Relaxed structures: InP/GaP0.375Sb0.625 on In0.8125Al0.1875P(001)

Each layer is strained to the substrate's lattice, and an alloy is one quasirandom cell.

Bulk GaP0.375Sb0.625, strained in its (001) plane (GaP0.375Sb0.625), relaxed in r2SCAN+rVV10:
{"group": "Pm", "cell": {"a": 8.211, "b": 8.211, "c": 11.779, "beta": 90.0}, "sites": [["Ga", "1a", 0.2532, 0, 0.3118], ["Ga", "1a", 0.2696, 0, 0.821], ["Ga", "1a", 0.7276, 0, 0.8263], ["Ga", "1a", 0.7502, 0, 0.3299], ["Ga", "1b", 0.2497, 0.5, 0.8051], ["Ga", "1b", 0.2663, 0.5, 0.3019], ["Ga", "1b", 0.7289, 0.5, 0.3192], ["Ga", "1b", 0.7507, 0.5, 0.812], ["Ga", "2c", 0.0015, 0.2281, 0.5522], ["Ga", "2c", 0.0208, 0.2493, 0.0791], ["Ga", "2c", 0.4834, 0.2322, 0.0663], ["Ga", "2c", 0.4963, 0.2495, 0.5397], ["P", "1a", 0.0054, 0, 0.4298], ["P", "1a", 0.4925, 0, 0.9459], ["P", "1a", 0.4964, 0, 0.4305], ["P", "1b", 0.4922, 0.5, 0.4303], ["P", "2c", 0.2579, 0.2452, 0.1943], ["Sb", "1a", 0.0042, 0, 0.9438], ["Sb", "1b", 0.0028, 0.5, 0.4327], ["Sb", "1b", 0.0067, 0.5, 0.9441], ["Sb", "1b", 0.4942, 0.5, 0.9427], ["Sb", "2c", 0.255, 0.2426, 0.681], ["Sb", "2c", 0.7433, 0.2434, 0.6816], ["Sb", "2c", 0.7464, 0.245, 0.1924]]}

A superlattice of the two layers (24 Ga, 24 In, 35 P and 13 Sb atoms), relaxed in r2SCAN:
96
Lattice="8.2109 0 0 0 8.2109 0 0 0 35.5942" pbc="T T T"
In 4.065 0.01 0.599
In 4.065 4.096 0.599
In 0.036 0.1 0.697
In 0.036 4.005 0.697
P 6.131 0.019 2.116
P 6.131 4.087 2.116
P 2.078 0.019 2.192
P 2.078 4.086 2.192
In 6.157 6.158 3.619
In 2.079 2.053 3.709
In 6.128 2.053 3.658
In 2.055 6.158 3.668
P 4.117 2.053 5.211
P 8.197 2.053 5.158
P 4.118 6.158 5.159
P 8.199 6.158 5.152
In 4.109 4.119 6.688
In 8.209 4.107 6.669
In 4.109 8.198 6.688
In 8.209 8.21 6.669
P 2.049 4.109 8.188
P 6.164 4.109 8.184
P 2.049 8.208 8.188
P 6.164 8.208 8.184
In 2.055 2.053 9.7
In 6.162 2.053 9.683
In 2.053 6.158 9.705
In 6.161 6.158 9.687
P 4.12 2.053 11.201
P 8.202 2.053 11.202
P 4.119 6.158 11.203
P 8.201 6.158 11.198
In 4.133 0.001 12.712
In 4.133 4.105 12.713
In 8.191 4.11 12.705
In 8.191 8.207 12.705
P 2.052 4.112 14.168
P 2.052 8.204 14.168
P 6.167 4.111 14.263
P 6.167 8.205 14.263
In 2.032 2.053 15.643
In 2.065 6.158 15.671
In 6.18 2.053 15.775
In 6.165 6.158 15.8
P 4.042 2.053 17.193
P 0.069 2.053 17.261
P 0.075 6.158 17.259
P 4.051 6.158 17.257
Ga 3.972 0.037 18.503
Ga 3.972 4.068 18.503
Ga 0.162 4.11 18.551
Ga 0.162 8.207 18.551
P 2.087 0.015 19.967
Sb 6.149 0.018 19.957
P 2.087 4.09 19.967
Sb 6.149 4.087 19.957
Ga 2.069 2.053 21.34
Ga 2.151 6.158 21.265
Ga 6.01 6.158 21.482
Ga 6.158 2.053 21.557
P 0.039 2.053 22.762
P 4.07 2.053 22.756
Sb 0.024 6.158 22.847
P 4.037 6.158 22.761
Ga 4.071 0.005 24.065
Ga 4.071 4.1 24.065
Ga 0.012 0.191 24.232
Ga 0.012 3.914 24.232
Sb 2.097 0.064 25.754
Sb 6.098 0.057 25.756
Sb 2.097 4.041 25.754
Sb 6.098 4.048 25.756
Ga 2.049 6.158 27.228
Ga 6.164 6.158 27.303
Ga 2.212 2.053 27.419
Ga 5.972 2.053 27.473
Sb 0.031 2.053 28.878
P 4.046 2.053 28.89
Sb 0.053 6.158 28.879
Sb 4.062 6.158 28.858
Ga 3.979 0.152 30.323
Ga 3.979 3.953 30.323
Ga 0.166 0.005 30.485
Ga 0.166 4.1 30.485
P 2.126 0.046 31.835
Sb 6.124 0.051 31.84
P 2.126 4.06 31.835
Sb 6.124 4.054 31.84
Ga 2.207 6.158 33.098
Ga 2.077 2.053 33.254
Ga 5.945 6.158 33.329
Ga 6.173 2.053 33.495
Sb 0.029 6.158 34.582
P 0.067 2.053 34.664
P 4.067 2.053 34.664
P 4.017 6.158 34.661
